Relaxed crystal structures

Er5Si3 (P63/mcm), relaxed in r2SCAN+rVV10:
{"group": "P6_3/mcm", "cell": {"a": 8.304, "c": 6.229}, "sites": [["Er", "4d", "1/3", "2/3", 0], ["Er", "6g", 0.2424, 0, 0.25], ["Si", "6g", 0.6056, 0, 0.25]]}

Er3Si5 (P-62m), relaxed in r2SCAN+rVV10:
{"group": "P-62m", "cell": {"a": 6.488, "c": 4.112}, "sites": [["Er", "3f", 0.6457, 0, 0], ["Si", "3g", 0.2662, 0, 0.5], ["Si", "2d", "1/3", "2/3", 0.5]]}

ErSi (Pnma), relaxed in r2SCAN+rVV10:
{"group": "Pnma", "cell": {"a": 7.772, "b": 3.785, "c": 5.602}, "sites": [["Er", "4c", 0.1791, 0.25, 0.1149], ["Si", "4c", 0.0385, 0.25, 0.6304]]}

Er2GaSi (Pmc21), relaxed in r2SCAN+rVV10:
{"group": "Pmc2_1", "cell": {"a": 3.894, "b": 5.658, "c": 7.838}, "sites": [["Er", "2a", 0, 0.8637, 0.179], ["Er", "2b", 0.5, 0.631, 0.8211], ["Si", "2a", 0, 0.3778, 0.0389], ["Ga", "2b", 0.5, 0.1197, 0.9616]]}

ErGa (Cmcm), relaxed in r2SCAN+rVV10:
{"group": "Cmcm", "cell": {"a": 4.244, "b": 10.648, "c": 4.001}, "sites": [["Er", "4c", 0, 0.1394, 0.25], ["Ga", "4c", 0, 0.4242, 0.25]]}

Er7Ga2Si6 (Immm), relaxed in r2SCAN+rVV10:
{"group": "Immm", "cell": {"a": 3.83, "b": 38.555, "c": 4.183}, "sites": [["Er", "2a", 0, 0, 0], ["Er", "4h", 0, 0.4138, 0.5], ["Er", "4h", 0, 0.145, 0.5], ["Er", "4g", 0, 0.2795, 0], ["Ga", "4g", 0, 0.469, 0], ["Si", "4h", 0, 0.0692, 0.5], ["Si", "4h", 0, 0.3381, 0.5], ["Si", "4g", 0, 0.2034, 0]]}

Er11Ga2Si10 (Immm), relaxed in r2SCAN+rVV10:
{"group": "Immm", "cell": {"a": 3.814, "b": 59.293, "c": 4.192}, "sites": [["Er", "2a", 0, 0, 0], ["Er", "4h", 0, 0.444, 0.5], ["Er", "4h", 0, 0.0943, 0.5], ["Er", "4g", 0, 0.3566, 0], ["Er", "4g", 0, 0.1817, 0], ["Er", "4h", 0, 0.2692, 0.5], ["Ga", "4g", 0, 0.4799, 0], ["Si", "4h", 0, 0.045, 0.5], ["Si", "4h", 0, 0.3947, 0.5], ["Si", "4g", 0, 0.1323, 0], ["Si", "4g", 0, 0.3072, 0], ["Si", "4h", 0, 0.2198, 0.5]]}

Er5Ga3 (P63/mcm), relaxed in r2SCAN+rVV10:
{"group": "P6_3/mcm", "cell": {"a": 8.456, "c": 6.407}, "sites": [["Er", "4d", "1/3", "2/3", 0], ["Er", "6g", 0.253, 0, 0.25], ["Ga", "6g", 0.6063, 0, 0.25]]}

Er15Ga2Si14 (Immm), relaxed in r2SCAN+rVV10:
{"group": "Immm", "cell": {"a": 3.807, "b": 80.031, "c": 4.195}, "sites": [["Er", "2a", 0, 0, 0], ["Er", "4h", 0, 0.4585, 0.5], ["Er", "4h", 0, 0.0699, 0.5], ["Er", "4g", 0, 0.3937, 0], ["Er", "4g", 0, 0.1347, 0], ["Er", "4h", 0, 0.3289, 0.5], ["Er", "4h", 0, 0.1994, 0.5], ["Er", "4g", 0, 0.2642, 0], ["Ga", "4g", 0, 0.4851, 0], ["Si", "4h", 0, 0.0334, 0.5], ["Si", "4h", 0, 0.422, 0.5], ["Si", "4g", 0, 0.098, 0], ["Si", "4g", 0, 0.3572, 0], ["Si", "4h", 0, 0.1629, 0.5], ["Si", "4h", 0, 0.2924, 0.5], ["Si", "4g", 0, 0.2276, 0]]}

Er15Ga2Si14 (Imm2), relaxed in r2SCAN+rVV10:
{"group": "Imm2", "cell": {"a": 3.81, "b": 4.196, "c": 79.958}, "sites": [["Er", "2a", 0, 0, 0], ["Er", "2b", 0, 0.5, 0.4581], ["Er", "2b", 0, 0.5, 0.5404], ["Er", "2b", 0, 0.5, 0.0693], ["Er", "2b", 0, 0.5, 0.9298], ["Er", "2a", 0, 0, 0.3934], ["Er", "2a", 0, 0, 0.6056], ["Er", "2a", 0, 0, 0.1341], ["Er", "2a", 0, 0, 0.8649], ["Er", "2b", 0, 0.5, 0.3285], ["Er", "2b", 0, 0.5, 0.6704], ["Er", "2b", 0, 0.5, 0.1989], ["Er", "2b", 0, 0.5, 0.8001], ["Er", "2a", 0, 0, 0.2637], ["Er", "2a", 0, 0, 0.7353], ["Ga", "2a", 0, 0, 0.4846], ["Si", "2a", 0, 0, 0.514], ["Ga", "2b", 0, 0.5, 0.0324], ["Si", "2b", 0, 0.5, 0.9661], ["Si", "2b", 0, 0.5, 0.4216], ["Si", "2b", 0, 0.5, 0.5773], ["Si", "2a", 0, 0, 0.0974], ["Si", "2a", 0, 0, 0.9016], ["Si", "2a", 0, 0, 0.3567], ["Si", "2a", 0, 0, 0.6422], ["Si", "2b", 0, 0.5, 0.1623], ["Si", "2b", 0, 0.5, 0.8367], ["Si", "2b", 0, 0.5, 0.2919], ["Si", "2b", 0, 0.5, 0.707], ["Si", "2a", 0, 0, 0.2271], ["Si", "2a", 0, 0, 0.7719]]}

Er15Ga2Si14 (Pmma), relaxed in r2SCAN+rVV10:
{"group": "Pmma", "cell": {"a": 3.817, "b": 4.185, "c": 79.977}, "sites": [["Ga", "2f", 0.25, 0.5, 0.0082], ["Ga", "2f", 0.25, 0.5, 0.0378], ["Er", "2e", 0.25, 0, 0.977], ["Er", "2e", 0.25, 0, 0.0642], ["Er", "2f", 0.25, 0.5, 0.9073], ["Er", "2f", 0.25, 0.5, 0.1291], ["Er", "2e", 0.25, 0, 0.8425], ["Er", "2e", 0.25, 0, 0.194], ["Er", "2f", 0.25, 0.5, 0.7776], ["Er", "2f", 0.25, 0.5, 0.2588], ["Er", "2e", 0.25, 0, 0.7128], ["Er", "2e", 0.25, 0, 0.3237], ["Er", "2f", 0.25, 0.5, 0.6479], ["Er", "2f", 0.25, 0.5, 0.3885], ["Er", "2e", 0.25, 0, 0.583], ["Er", "2e", 0.25, 0, 0.4534], ["Er", "2f", 0.25, 0.5, 0.5182], ["Si", "2f", 0.25, 0.5, 0.9438], ["Si", "2e", 0.25, 0, 0.1008], ["Si", "2e", 0.25, 0, 0.8791], ["Si", "2f", 0.25, 0.5, 0.1657], ["Si", "2f", 0.25, 0.5, 0.8143], ["Si", "2e", 0.25, 0, 0.2306], ["Si", "2e", 0.25, 0, 0.7494], ["Si", "2f", 0.25, 0.5, 0.2955], ["Si", "2f", 0.25, 0.5, 0.6845], ["Si", "2e", 0.25, 0, 0.3603], ["Si", "2e", 0.25, 0, 0.6197], ["Si", "2f", 0.25, 0.5, 0.4252], ["Si", "2f", 0.25, 0.5, 0.5548], ["Si", "2e", 0.25, 0, 0.49]]}
